Relaxed surfaces of Sc2Ti4BeLiN7 (R3m)

Miller indices refer to the conventional cell with roughly a = 3.0 Å, c = 52.6 Å. A slab's termination, or an adsorbate's site, needn't be the most stable one. Unless it was free, the lattice is the bulk crystal's, which may come from another functional.

A (0001) slab (1 Be, 1 Li, 7 N, 2 Sc and 4 Ti atoms), relaxed in r2SCAN with the first 7 atoms held:
15
Lattice="3.0602 0 0 -1.5301 2.6502 0 0 0 31.0951" pbc="T T F"
Ti 0 1.767 11.885
N 1.53 0.883 13.073
Ti 0 0 14.25
N 0 1.767 15.478
Ti 1.53 0.883 16.701
N 0 0 17.872
Ti 0 1.767 19.056
Li 0 0 7.214
N 0 1.767 8.105
Sc 1.53 0.883 9.214
N 0 0 10.762
N 1.53 0.883 20.281
Sc 0 0 21.494
N 0 1.767 23.12
Be 1.53 0.883 23.44

A (1 0 -1 13) slab (5 Be, 5 Li, 35 N, 10 Sc and 20 Ti atoms), relaxed in r2SCAN with the first 23 atoms held:
75
Lattice="3.0602 0 0 -1.5301 20.8484 0 0 0 25.1487" pbc="T T F"
Ti 0 9.092 10.642
N 1.53 10.61 10.698
Sc 0 12.166 10.73
N 1.53 13.81 10.703
Be 0 14.869 11.063
Li 0 16.847 11.874
N 0 0.154 12.307
N 1.53 17.815 12.294
Sc 0 19.376 12.322
Ti 1.53 1.647 12.38
N 0 3.125 12.463
Ti 1.53 4.594 12.552
N 0 6.106 12.612
Ti 1.53 7.613 12.676
N 0 9.077 12.769
Ti 1.53 10.552 12.854
N 0 12.07 12.91
Sc 1.53 13.626 12.941
N 0 15.27 12.915
Be 1.53 16.328 13.275
Li 1.53 18.307 14.086
N 1.53 1.614 14.519
N 0 19.274 14.506
Li 0 13.794 7.057
N 1.53 14.848 7.699
Sc 0 16.361 7.817
N 1.53 18.154 7.899
N 0 0.248 8.057
Ti 0 19.593 8.121
N 0 3.243 8.212
Ti 1.53 1.745 8.297
N 0 6.184 8.347
Ti 1.53 4.72 8.445
N 0 9.12 8.466
Sc 1.53 10.673 8.508
N 0 12.309 8.494
Ti 1.53 7.638 8.586
Be 1.53 13.328 8.657
Li 1.53 15.294 9.568
N 0 16.32 10.003
Sc 1.53 17.855 10.085
N 0 19.521 10.077
Ti 0 0.217 10.209
N 1.53 1.676 10.283
Ti 0 3.123 10.37
N 1.53 4.652 10.421
Ti 0 6.18 10.511
N 1.53 7.629 10.584
Sc 0 0.013 14.521
Ti 0 3.098 14.592
N 1.53 4.572 14.643
Ti 0 6.029 14.717
N 1.53 7.55 14.804
Ti 0 9.06 14.852
N 1.53 10.523 14.952
Ti 0 12.008 15.029
N 1.53 13.522 15.125
Sc 0 15.093 15.138
N 1.53 16.733 15.176
Be 0 17.816 15.524
Li 0 19.87 16.309
Ti 1.53 4.569 16.642
Sc 1.53 1.524 16.789
N 0 3.094 16.763
Ti 1.53 7.482 16.782
N 0 6.021 16.881
Ti 1.53 10.464 16.929
N 1.53 20.784 16.86
N 0 8.962 17.01
Ti 1.53 13.403 17.113
N 0 11.943 17.195
N 0 14.951 17.339
N 0 18.215 17.31
Sc 1.53 16.502 17.354
Be 1.53 19.159 17.446

A (2 0 -2 29) slab (10 Be, 10 Li, 70 N, 20 Sc and 40 Ti atoms), relaxed in r2SCAN with the first 60 atoms held:
150
Lattice="3.0602 0 0 -1.5301 43.2132 0 0 0 24.8743" pbc="T T F"
N 1.53 13.488 10.705
Li 1.53 37.402 10.651
Sc 0 11.848 10.815
N 1.53 1.336 10.875
Ti 0 2.808 10.888
N 1.53 4.321 10.872
Ti 0 5.829 10.858
N 1.53 7.295 10.876
Ti 0 8.773 10.885
N 1.53 10.292 10.864
N 0 41.574 10.871
Ti 1.53 43.069 10.868
Be 0 14.563 11.01
N 0 38.39 11.022
Sc 1.53 39.95 10.97
Li 0 16.581 11.719
N 1.53 35.88 11.772
N 1.53 20.753 11.938
Ti 0 22.248 11.935
N 1.53 23.728 11.942
N 1.53 26.713 11.939
Ti 0 28.221 11.925
N 1.53 29.687 11.943
N 1.53 32.684 11.931
Sc 0 34.24 11.883
Sc 0 19.129 12.037
Ti 0 25.2 11.956
Ti 0 31.165 11.952
N 1.53 17.569 12.089
Be 0 36.956 12.077
N 0 15.059 12.839
Li 0 38.974 12.786
Sc 1.53 13.419 12.95
Ti 1.53 1.427 13.002
N 0 2.907 13.009
Ti 1.53 4.379 13.023
N 0 5.892 13.006
Ti 1.53 7.4 12.993
N 0 8.866 13.01
Ti 1.53 10.344 13.019
N 0 11.863 12.998
N 1.53 43.145 13.006
Be 1.53 16.135 13.144
Sc 0 41.522 13.104
N 1.53 39.961 13.156
Li 1.53 18.152 13.853
N 0 37.451 13.906
Sc 1.53 35.811 14.017
N 0 22.324 14.073
Ti 1.53 23.819 14.069
N 0 25.299 14.077
Ti 1.53 26.771 14.09
N 0 28.284 14.073
Ti 1.53 29.792 14.06
N 0 31.259 14.077
Ti 1.53 32.736 14.087
N 0 34.256 14.065
N 0 19.14 14.223
Sc 1.53 20.701 14.171
Be 1.53 38.527 14.211
Li 0 13.284 7.063
N 1.53 29.467 7.621
Sc 0 30.971 7.581
N 1.53 32.675 7.582
N 1.53 14.369 7.651
Sc 0 15.885 7.691
N 1.53 17.677 7.682
N 1.53 20.621 7.689
N 1.53 23.611 7.693
N 1.53 26.541 7.676
Ti 0 19.125 7.83
Ti 0 27.997 7.838
Ti 0 22.123 7.854
Ti 0 25.097 7.852
Be 0 33.437 7.925
Li 0 35.929 8.017
N 0 11.876 8.576
N 0 2.802 8.734
N 0 5.75 8.711
N 0 8.69 8.704
Sc 1.53 10.244 8.672
Be 1.53 12.902 8.686
N 1.53 36.859 8.728
N 1.53 43.024 8.727
Sc 0 38.382 8.811
N 1.53 40.088 8.762
Ti 1.53 1.308 8.893
Ti 1.53 4.288 8.887
Ti 1.53 7.216 8.884
Ti 0 41.545 8.885
N 0 34.329 9.424
Li 1.53 14.91 9.496
Be 1.53 35.365 9.611
N 0 19.155 9.788
Ti 1.53 20.702 9.841
N 0 22.162 9.839
N 0 25.138 9.832
Ti 1.53 26.662 9.843
N 0 28.11 9.837
Ti 1.53 29.577 9.816
N 0 31.078 9.765
Sc 1.53 32.62 9.773
N 0 15.957 9.877
Sc 1.53 17.493 9.881
Ti 1.53 23.612 9.857
Li 1.53 40.602 14.931
N 1.53 16.642 15.024
Ti 0 3.006 15.145
N 1.53 4.49 15.108
Ti 0 5.967 15.099
N 1.53 7.476 15.107
Ti 0 8.97 15.081
N 1.53 10.441 15.115
Ti 0 11.93 15.115
N 1.53 13.438 15.132
Sc 0 15.002 15.068
N 1.53 1.535 15.199
Be 0 17.733 15.315
Sc 1.53 43.096 15.443
N 0 41.484 15.482
Li 0 19.824 16.001
N 1.53 38.981 15.996
Ti 0 25.387 16.064
Ti 0 28.308 16.06
Ti 0 31.293 16.056
Ti 0 34.228 16.067
Sc 0 37.301 16.134
Be 0 39.897 16.053
N 1.53 23.919 16.244
N 1.53 26.852 16.236
N 1.53 29.799 16.21
N 1.53 32.777 16.241
N 1.53 35.773 16.218
Sc 0 22.353 16.337
N 1.53 20.765 16.493
Ti 1.53 4.633 17.094
Ti 1.53 7.537 17.089
Ti 1.53 10.495 17.091
Ti 1.53 13.423 17.127
N 0 18.228 17.081
Sc 1.53 16.521 17.213
Be 1.53 19.176 17.168
N 0 3.245 17.28
N 0 6.095 17.265
N 0 9.01 17.25
N 0 11.977 17.285
N 0 14.978 17.276
N 0 0.218 17.501
Sc 1.53 1.617 17.452
Li 0 42.184 17.549

A (1 0 -1 16) slab (5 Be, 5 Li, 35 N, 10 Sc and 20 Ti atoms), relaxed in r2SCAN with the first 23 atoms held:
75
Lattice="3.0602 0 0 0 22.4176 0 0 0 24.316" pbc="T T F"
Li 0 16.295 10.372
N 1.53 20.472 10.393
Sc 0 18.855 10.569
N 1.53 17.299 10.695
N 0 14.827 11.564
Sc 1.53 13.194 11.752
Be 1.53 15.916 11.818
N 0 11.643 11.875
N 0 8.65 12.029
Ti 1.53 10.126 11.968
Ti 1.53 7.185 12.082
N 0 5.679 12.167
N 0 2.697 12.312
Ti 1.53 4.168 12.256
Ti 1.53 1.219 12.375
Li 1.53 17.966 12.429
N 0 22.143 12.45
Sc 1.53 20.526 12.626
N 0 18.97 12.752
N 1.53 16.498 13.621
Sc 0 14.865 13.809
N 1.53 13.314 13.932
Be 0 17.587 13.875
N 0 11.434 7.529
Sc 1.53 9.732 7.606
N 0 8.231 7.719
Be 1.53 12.211 7.836
Li 1.53 14.704 7.809
N 0 5.315 7.914
Ti 1.53 6.774 8.003
N 0 2.394 8.074
Ti 1.53 3.88 8.159
N 0 21.836 8.212
Ti 1.53 0.919 8.31
N 0 18.904 8.365
Ti 1.53 20.369 8.429
N 0 15.669 8.476
Sc 1.53 17.193 8.487
N 1.53 13.171 9.291
Be 0 14.213 9.431
Sc 0 11.478 9.721
N 1.53 9.939 9.781
Ti 0 8.444 9.905
N 1.53 6.979 9.995
N 1.53 4.014 10.132
Ti 0 5.535 10.074
Ti 0 2.5 10.237
N 1.53 1.05 10.295
Ti 0 22.011 10.366
Ti 0 11.806 13.98
Ti 0 8.846 14.094
N 1.53 10.319 14.055
N 1.53 7.359 14.191
N 1.53 4.377 14.338
Ti 0 5.854 14.256
Ti 0 2.894 14.445
Li 0 19.693 14.495
N 1.53 1.432 14.575
Sc 0 22.209 14.893
N 1.53 20.601 15.004
N 0 18.125 15.636
Be 1.53 19.042 15.648
Ti 1.53 13.378 15.925
Sc 1.53 16.453 15.854
Ti 1.53 10.458 16.024
N 0 14.931 16.009
N 0 11.946 16.15
Ti 1.53 7.511 16.171
Ti 1.53 4.615 16.313
N 0 8.989 16.258
N 0 6.081 16.413
N 0 3.236 16.564
Sc 1.53 1.619 16.818
N 0 0.223 16.932
Li 1.53 21.399 17.04
